Relaxed structures from a DFT study of C on O's site next to C on O's site in In2O3 (Ia-3)

They can include metastable forms, forms that only their symmetry keeps from distorting, and reference structures, such as a clean host or a free molecule. Many lattices were held, and may come from another functional. Learned potentials proposed many of the starting structures, and made any amorphous part.

A supercell with the defect (2 C, 32 In and 46 O atoms, charge +2), relaxed in r2SCAN:
80
Lattice="0 10.157 0 0 0 -10.157 -10.157 0 0" pbc="T T T"
In -0.05 0.054 -10.088
In -10.107 5.024 -10.089
In -2.643 7.37 -10.017
In -7.515 7.866 -10.018
O -6.529 1.326 -9.2
O -3.629 3.752 -9.199
O -8.673 6.371 -9.088
O -1.484 8.865 -9.087
O -0.996 1.472 -8.821
O -9.16 3.607 -8.821
O -1.352 6.076 -8.784
O -4.149 6.492 -8.785
O -6.008 8.744 -8.785
O -8.806 9.159 -8.783
O -3.756 0.986 -8.738
O -6.401 4.093 -8.738
In -5.079 2.539 -7.967
In 0 7.618 -7.924
In -7.277 0 -7.617
In -2.235 0.039 -7.582
In -7.922 5.04 -7.582
In -2.88 5.078 -7.617
In 0 2.539 -7.282
In -5.079 7.618 -7.235
O -8.82 0.959 -6.522
O -1.336 4.119 -6.522
O -6.406 6.043 -6.494
O -3.751 9.192 -6.493
O -6.046 1.421 -6.432
O -4.111 3.657 -6.432
O -9.201 6.511 -6.374
O -0.956 8.724 -6.374
O -1.427 1.359 -6.064
O -8.729 3.72 -6.063
O -3.641 6.414 -6.034
O -6.516 8.822 -6.034
In -5.072 0.011 -5.088
In -0.006 0.052 -5.101
In -7.596 2.204 -5.11
In -2.562 2.874 -5.111
In -10.151 5.026 -5.101
In -5.085 5.068 -5.088
In -7.578 7.261 -5.085
In -2.58 7.975 -5.086
O -3.645 1.34 -4.118
O -6.512 3.739 -4.119
O -1.482 6.374 -4.051
O -8.676 8.862 -4.05
O -9.171 1.449 -3.757
O -0.986 3.63 -3.757
O -6.384 0.984 -3.668
O -3.773 4.095 -3.668
O -8.801 6.012 -3.707
O -6.035 6.493 -3.718
O -4.123 8.742 -3.717
O -1.358 9.224 -3.708
In -0.001 7.618 -3.246
In -5.079 2.539 -2.894
In -7.904 0.092 -2.582
In -2.254 4.987 -2.582
In -2.892 0.014 -2.542
In -7.266 5.064 -2.542
In 0 2.539 -2.209
In -5.079 7.618 -2.194
O -1.354 1.003 -1.424
O -8.802 4.075 -1.423
O -3.558 6.114 -1.385
O -6.6 9.122 -1.385
O -4.127 1.424 -1.347
O -6.03 3.654 -1.347
C -0.26 7.046 -1.064
C -9.897 8.189 -1.064
O -8.75 1.252 -0.986
O -1.407 3.826 -0.987
O -6.433 6.397 -0.957
O -3.723 8.839 -0.956
In -5.113 0.027 -0.001
In -2.557 2.217 -0.012
In -7.6 2.862 -0.012
In -5.044 5.051 -0.001

A supercell with the defect (2 C, 32 In and 46 O atoms, charge +2), relaxed in HSE06:
80
Lattice="0 10.157 0 0 0 -10.157 -10.157 0 0" pbc="T T T"
In -5.115 0.032 -10.154
In -5.043 5.046 -10.154
In -0.057 0.058 -10.095
In -10.1 5.02 -10.095
In -2.661 7.378 -10.004
In -7.497 7.857 -10.004
O -6.532 1.324 -9.194
O -3.626 3.754 -9.193
O -8.659 6.37 -9.084
O -1.498 8.866 -9.084
O -1.002 1.471 -8.827
O -9.156 3.608 -8.826
O -1.35 6.084 -8.796
O -4.151 6.488 -8.777
O -6.006 8.747 -8.777
O -8.808 9.152 -8.794
O -3.76 0.996 -8.736
O -6.398 4.082 -8.736
In -5.079 2.539 -7.96
In 0 7.618 -7.931
In -2.24 0.038 -7.584
In -7.917 5.041 -7.583
In -2.874 5.079 -7.617
In -7.283 10.156 -7.616
In 0 2.539 -7.289
In -5.079 7.618 -7.226
O -8.825 0.965 -6.526
O -1.332 4.114 -6.526
O -6.404 6.046 -6.487
O -3.753 9.189 -6.487
O -6.055 1.419 -6.43
O -4.102 3.659 -6.429
O -9.198 6.512 -6.378
O -0.959 8.722 -6.378
O -1.429 1.356 -6.075
O -8.728 3.722 -6.074
O -3.638 6.414 -6.036
O -6.519 8.821 -6.036
In -5.073 0.012 -5.087
In -0.008 0.053 -5.106
In -7.598 2.209 -5.113
In -2.56 2.869 -5.113
In -10.149 5.026 -5.106
In -5.084 5.067 -5.087
In -7.579 7.26 -5.086
In -2.578 7.976 -5.086
O -3.647 1.341 -4.113
O -6.511 3.738 -4.114
O -1.478 6.374 -4.042
O -8.679 8.862 -4.041
O -9.167 1.45 -3.765
O -0.991 3.629 -3.765
O -6.383 0.99 -3.67
O -3.775 4.088 -3.67
O -8.8 6.015 -3.717
O -6.04 6.49 -3.715
O -4.118 8.745 -3.715
O -1.358 9.22 -3.717
In 0 7.618 -3.245
In -5.079 2.539 -2.892
In -7.898 0.097 -2.588
In -2.259 4.982 -2.588
In -2.891 0.016 -2.544
In -7.267 5.062 -2.544
In 0 2.539 -2.217
In -5.079 7.618 -2.196
O -1.362 1.018 -1.428
O -8.795 4.06 -1.428
O -3.544 6.117 -1.376
O -6.613 9.118 -1.376
O -4.126 1.423 -1.344
O -6.031 3.655 -1.344
C -0.192 7.024 -1.061
C -9.962 8.212 -1.061
O -8.755 1.249 -0.999
O -1.403 3.829 -1
O -6.418 6.395 -0.96
O -3.739 8.84 -0.959
In -2.559 2.221 -0.013
In -7.599 2.858 -0.013

A supercell with the defect (2 C, 32 In and 46 O atoms, charge +2), relaxed in PBEsol:
80
Lattice="0 10.157 0 0 0 -10.157 -10.157 0 0" pbc="T T T"
In -0.051 0.051 -10.094
In -10.107 5.027 -10.094
In -2.643 7.364 -10.018
In -7.514 7.871 -10.019
O -6.529 1.327 -9.196
O -3.63 3.751 -9.196
O -8.674 6.374 -9.092
O -1.483 8.863 -9.092
O -0.998 1.467 -8.822
O -9.159 3.612 -8.822
O -1.352 6.076 -8.785
O -4.149 6.489 -8.783
O -6.008 8.746 -8.784
O -8.806 9.159 -8.783
O -3.755 0.989 -8.741
O -6.403 4.09 -8.741
In -5.079 2.539 -7.968
In 0 7.618 -7.93
In -7.278 0 -7.615
In -2.234 0.037 -7.583
In -7.924 5.042 -7.583
In -2.879 5.078 -7.615
In 0 2.539 -7.282
In -5.079 7.617 -7.232
O -8.82 0.962 -6.52
O -1.337 4.115 -6.52
O -6.407 6.044 -6.491
O -3.751 9.19 -6.491
O -6.049 1.419 -6.433
O -4.109 3.66 -6.432
O -9.199 6.509 -6.379
O -0.959 8.725 -6.379
O -1.424 1.357 -6.066
O -8.732 3.721 -6.066
O -3.641 6.414 -6.035
O -6.516 8.821 -6.035
In -5.072 0.011 -5.088
In -0.005 0.047 -5.101
In -7.597 2.205 -5.111
In -2.56 2.873 -5.111
In -10.152 5.031 -5.101
In -5.086 5.068 -5.088
In -7.581 7.259 -5.085
In -2.577 7.976 -5.085
O -3.647 1.341 -4.115
O -6.511 3.738 -4.116
O -1.48 6.375 -4.047
O -8.678 8.861 -4.046
O -9.17 1.447 -3.758
O -0.987 3.632 -3.758
O -6.385 0.987 -3.673
O -3.772 4.092 -3.672
O -8.802 6.015 -3.706
O -6.038 6.491 -3.718
O -4.12 8.745 -3.717
O -1.357 9.221 -3.707
In 0 7.618 -3.226
In -5.079 2.539 -2.895
In -7.904 0.093 -2.583
In -2.253 4.986 -2.583
In -2.893 0.014 -2.542
In -7.264 5.065 -2.542
In 0 2.539 -2.21
In -5.079 7.618 -2.194
O -1.355 1.004 -1.423
O -8.802 4.074 -1.423
O -3.559 6.111 -1.381
O -6.598 9.124 -1.381
O -4.125 1.421 -1.347
O -6.032 3.657 -1.347
O -8.753 1.255 -0.99
O -1.405 3.824 -0.991
O -6.431 6.4 -0.96
C -0.262 7.041 -1.049
C -9.894 8.194 -1.049
O -3.725 8.836 -0.959
In -5.112 0.028 -0.001
In -2.557 2.216 -0.013
In -7.6 2.863 -0.013
In -5.045 5.051 -0.001

A supercell with the defect (2 C, 32 In and 46 O atoms, charge +2), relaxed in RPBE:
80
Lattice="0 10.157 0 0 0 -10.157 -10.157 0 0" pbc="T T T"
In -0.044 0.051 -10.087
In -10.112 5.028 -10.087
In -2.621 7.355 -10.039
In -7.536 7.881 -10.039
O -6.538 1.323 -9.201
O -3.62 3.756 -9.2
O -8.673 6.367 -9.101
O -1.484 8.87 -9.101
O -0.995 1.48 -8.823
O -9.162 3.598 -8.823
O -1.345 6.068 -8.77
O -4.145 6.502 -8.797
O -6.011 8.734 -8.797
O -8.813 9.167 -8.768
O -3.76 0.98 -8.733
O -6.397 4.099 -8.733
In -5.079 2.539 -7.971
In 0 7.618 -7.927
In -2.231 0.039 -7.582
In -7.926 5.04 -7.582
In -2.884 5.08 -7.615
In -7.272 10.155 -7.615
In 0 2.539 -7.274
In -5.078 7.618 -7.24
O -8.824 0.955 -6.528
O -1.333 4.122 -6.528
O -6.401 6.042 -6.504
O -3.755 9.193 -6.504
O -6.042 1.429 -6.427
O -4.116 3.65 -6.427
O -9.202 6.519 -6.371
O -0.955 8.715 -6.371
O -1.434 1.353 -6.056
O -8.722 3.725 -6.055
O -3.632 6.409 -6.033
O -6.525 8.826 -6.032
In -5.071 0.009 -5.088
In -0.003 0.047 -5.097
In -7.595 2.199 -5.108
In -2.562 2.878 -5.108
In -10.154 5.031 -5.098
In -5.087 5.069 -5.088
In -7.58 7.258 -5.084
In -2.577 7.977 -5.084
O -3.635 1.335 -4.118
O -6.522 3.743 -4.118
O -1.49 6.374 -4.052
O -8.667 8.862 -4.051
O -9.174 1.456 -3.757
O -0.984 3.622 -3.757
O -6.38 0.977 -3.658
O -3.777 4.102 -3.658
O -8.809 6.008 -3.689
O -6.034 6.501 -3.724
O -4.124 8.734 -3.724
O -1.349 9.228 -3.689
In 0 7.618 -3.226
In -5.079 2.539 -2.897
In -7.911 0.086 -2.577
In -2.246 4.993 -2.577
In -2.893 0.012 -2.539
In -7.264 5.066 -2.539
In 0 2.539 -2.205
In -5.079 7.618 -2.192
O -1.341 0.99 -1.429
O -8.815 4.088 -1.428
O -3.573 6.108 -1.395
O -6.583 9.127 -1.395
O -4.126 1.433 -1.342
O -6.031 3.645 -1.342
C -9.826 8.16 -1.05
O -8.741 1.249 -0.978
O -1.416 3.83 -0.979
O -6.45 6.396 -0.959
C -0.327 7.076 -1.05
O -3.707 8.84 -0.958
In -5.112 0.024 -0.004
In -2.556 2.213 -0.012
In -7.601 2.867 -0.012
In -5.044 5.055 -0.004
